Relaxed crystal structures

LaMn2Si2 (I4/mmm), no spin, relaxed in r2SCAN:
{"group": "I4/mmm", "cell": {"a": 4.056, "c": 10.206}, "sites": [["La", "2a", 0, 0, 0], ["Mn", "4d", 0, 0.5, 0.25], ["Si", "4e", 0, 0, 0.3564]]}

LaMn2Si2 (I4/mmm), relaxed in PBEsol:
{"group": "I4/mmm", "cell": {"a": 3.97, "c": 10.467}, "sites": [["La", "2a", 0, 0, 0], ["Mn", "4d", 0, 0.5, 0.25], ["Si", "4e", 0, 0, 0.371]]}

GdNi2Sn (Pmma), relaxed in r2SCAN:
{"group": "Pmma", "cell": {"a": 5.178, "b": 4.042, "c": 6.924}, "sites": [["Gd", "2e", 0.25, 0, 0.2714], ["Ni", "2b", 0, 0.5, 0], ["Ni", "2e", 0.25, 0, 0.8854], ["Sn", "2f", 0.25, 0.5, 0.6632]]}

GdNi2Sn (P63/mmc), relaxed in r2SCAN:
{"group": "P6_3/mmc", "cell": {"a": 4.334, "c": 8.822}, "sites": [["Gd", "2c", "1/3", "2/3", 0.25], ["Sn", "2a", 0, 0, 0], ["Ni", "4f", "1/3", "2/3", 0.5745]]}

Ni9O10 (P-1), relaxed in r2SCAN:
{"group": "P-1", "cell": {"a": 5.054, "b": 5.811, "c": 6.574, "alpha": 102.67, "beta": 98.02, "gamma": 106.95}, "sites": [["Ni", "1a", 0, 0, 0], ["Ni", "2i", 0.1974, 0.8927, 0.3912], ["Ni", "2i", 0.2022, 0.4042, 0.3925], ["Ni", "2i", 0.3893, 0.7943, 0.7999], ["Ni", "2i", 0.4035, 0.3036, 0.8062], ["O", "2i", 0.1093, 0.9417, 0.7015], ["O", "2i", 0.118, 0.4589, 0.6865], ["O", "2i", 0.3266, 0.8858, 0.1141], ["O", "2i", 0.3313, 0.3354, 0.1079], ["O", "2i", 0.4967, 0.2459, 0.5065]]}

La9Ni5O19 (Fmm2), relaxed in r2SCAN:
{"group": "Fmm2", "cell": {"a": 5.415, "b": 27.775, "c": 12.438}, "sites": [["La", "4a", 0, 0, 0], ["La", "8c", 0, 0.0914, 0.4584], ["La", "8c", 0, 0.1042, 0.7363], ["La", "8c", 0, 0.1995, 0.2376], ["La", "8c", 0, 0.2017, 0.964], ["Ni", "4a", 0, 0, 0.6102], ["Ni", "8c", 0, 0.0985, 0.1092], ["Ni", "8c", 0, 0.1991, 0.5951], ["O", "4a", 0, 0, 0.4481], ["O", "8b", 0.25, 0.25, 0.1085], ["O", "8c", 0, 0.0837, 0.9212], ["O", "8c", 0, 0.1145, 0.2757], ["O", "8c", 0, 0.1922, 0.7749], ["O", "8c", 0, 0.2106, 0.4232], ["O", "16e", 0.2332, 0.0499, 0.6158], ["O", "16e", 0.2495, 0.1477, 0.5837]]}

La9Ni5O19 (Imma), relaxed in r2SCAN:
{"group": "Imma", "cell": {"a": 5.423, "b": 57.989, "c": 5.524}, "sites": [["La", "8h", 0, 0.0295, 0.51], ["La", "8h", 0, 0.0786, 0.0102], ["La", "8h", 0, 0.1377, 0.9899], ["La", "8h", 0, 0.1869, 0.4877], ["La", "4e", 0, 0.25, 0.4999], ["Ni", "4a", 0, 0, 0], ["Ni", "8h", 0, 0.1082, 0.5004], ["Ni", "8h", 0, 0.2162, -0.004], ["O", "8h", 0, 0.0382, 0.9594], ["O", "8h", 0, 0.0698, 0.4591], ["O", "8h", 0, 0.146, 0.5428], ["O", "8h", 0, 0.1777, 0.0466], ["O", "4e", 0, 0.25, 0.9359], ["O", "8g", 0.25, 0.0022, 0.25], ["O", "8g", 0.25, 0.1102, 0.25], ["O", "8g", 0.25, 0.8943, 0.25], ["O", "8g", 0.25, 0.2193, 0.25], ["O", "8g", 0.25, 0.7883, 0.25]]}
